Relaxed structures: MgCN2

Hydrostatic pressure was applied to MgCN2. The atoms and the lattice relaxed at each pressure.

MgCN2 (Pnma), relaxed in r2SCAN (VASP):
{"group": "Pnma", "cell": {"a": 10.795, "b": 3.254, "c": 4.785}, "sites": [["C", "4c", 0.1211, 0.75, 0.5751], ["Mg", "4c", 0.1282, 0.25, 0.0727], ["N", "4c", 0.0648, 0.75, 0.7969], ["N", "4c", 0.1837, 0.75, 0.3604]]}

MgCN2 (Pnma), relaxed in rMS-RPBEl (VASP):
{"group": "Pnma", "cell": {"a": 10.976, "b": 3.315, "c": 4.851}, "sites": [["C", "4c", 0.1215, 0.75, 0.5804], ["Mg", "4c", 0.1279, 0.25, 0.0775], ["N", "4c", 0.0663, 0.75, 0.8015], ["N", "4c", 0.1827, 0.75, 0.366]]}

MgCN2 (Pnma), at 1.5 GPa, relaxed in r2SCAN (VASP):
{"group": "Pnma", "cell": {"a": 10.741, "b": 3.234, "c": 4.762}, "sites": [["C", "4c", 0.1209, 0.75, 0.5725], ["Mg", "4c", 0.1284, 0.25, 0.0705], ["N", "4c", 0.064, 0.75, 0.7947], ["N", "4c", 0.1843, 0.75, 0.3577]]}

MgCN2 (Pnma), at 1.5 GPa, relaxed in PBEsol (Quantum ESPRESSO):
{"group": "Pnma", "cell": {"a": 10.738, "b": 3.236, "c": 4.76}, "sites": [["C", "4c", 0.1208, 0.75, 0.57], ["Mg", "4c", 0.1287, 0.25, 0.0684], ["N", "4c", 0.0633, 0.75, 0.7927], ["N", "4c", 0.1849, 0.75, 0.3547]]}

MgCN2 (Pnma), at 1.5 GPa, relaxed in rMS-RPBEl (VASP):
{"group": "Pnma", "cell": {"a": 10.909, "b": 3.293, "c": 4.823}, "sites": [["C", "4c", 0.1213, 0.75, 0.5772], ["Mg", "4c", 0.1282, 0.25, 0.0748], ["N", "4c", 0.0653, 0.75, 0.7987], ["N", "4c", 0.1835, 0.75, 0.3627]]}

MgCN2 (Pnma), at 3 GPa, relaxed in r2SCAN (VASP):
{"group": "Pnma", "cell": {"a": 10.692, "b": 3.215, "c": 4.741}, "sites": [["C", "4c", 0.1208, 0.75, 0.5702], ["Mg", "4c", 0.1287, 0.25, 0.0685], ["N", "4c", 0.0633, 0.75, 0.7927], ["N", "4c", 0.1849, 0.75, 0.3552]]}

MgCN2 (Pnma), at 3 GPa, relaxed in PBEsol (Quantum ESPRESSO):
{"group": "Pnma", "cell": {"a": 10.686, "b": 3.216, "c": 4.737}, "sites": [["C", "4c", 0.1206, 0.75, 0.5673], ["Mg", "4c", 0.1289, 0.25, 0.0661], ["N", "4c", 0.0625, 0.75, 0.7904], ["N", "4c", 0.1855, 0.75, 0.3519]]}

MgCN2 (Pnma), at 3 GPa, relaxed in rMS-RPBEl (VASP):
{"group": "Pnma", "cell": {"a": 10.85, "b": 3.271, "c": 4.798}, "sites": [["C", "4c", 0.1211, 0.75, 0.5743], ["Mg", "4c", 0.1285, 0.25, 0.0724], ["N", "4c", 0.0644, 0.75, 0.7961], ["N", "4c", 0.1842, 0.75, 0.3597]]}

MgCN2 (Pnma), at 6 GPa, relaxed in r2SCAN (VASP):
{"group": "Pnma", "cell": {"a": 10.604, "b": 3.181, "c": 4.703}, "sites": [["C", "4c", 0.1205, 0.75, 0.5661], ["Mg", "4c", 0.129, 0.25, 0.0648], ["N", "4c", 0.0621, 0.75, 0.7892], ["N", "4c", 0.1858, 0.75, 0.3508]]}

MgCN2 (Pnma), at 6 GPa, relaxed in PBEsol (Quantum ESPRESSO):
{"group": "Pnma", "cell": {"a": 10.593, "b": 3.18, "c": 4.697}, "sites": [["C", "4c", 0.1202, 0.75, 0.5627], ["Mg", "4c", 0.1291, 0.25, 0.0619], ["N", "4c", 0.0611, 0.75, 0.7864], ["N", "4c", 0.1865, 0.75, 0.347]]}

MgCN2 (Pnma), at 6 GPa, relaxed in rMS-RPBEl (VASP):
{"group": "Pnma", "cell": {"a": 10.746, "b": 3.231, "c": 4.753}, "sites": [["C", "4c", 0.1207, 0.75, 0.5692], ["Mg", "4c", 0.129, 0.25, 0.068], ["N", "4c", 0.0628, 0.75, 0.7917], ["N", "4c", 0.1853, 0.75, 0.3543]]}
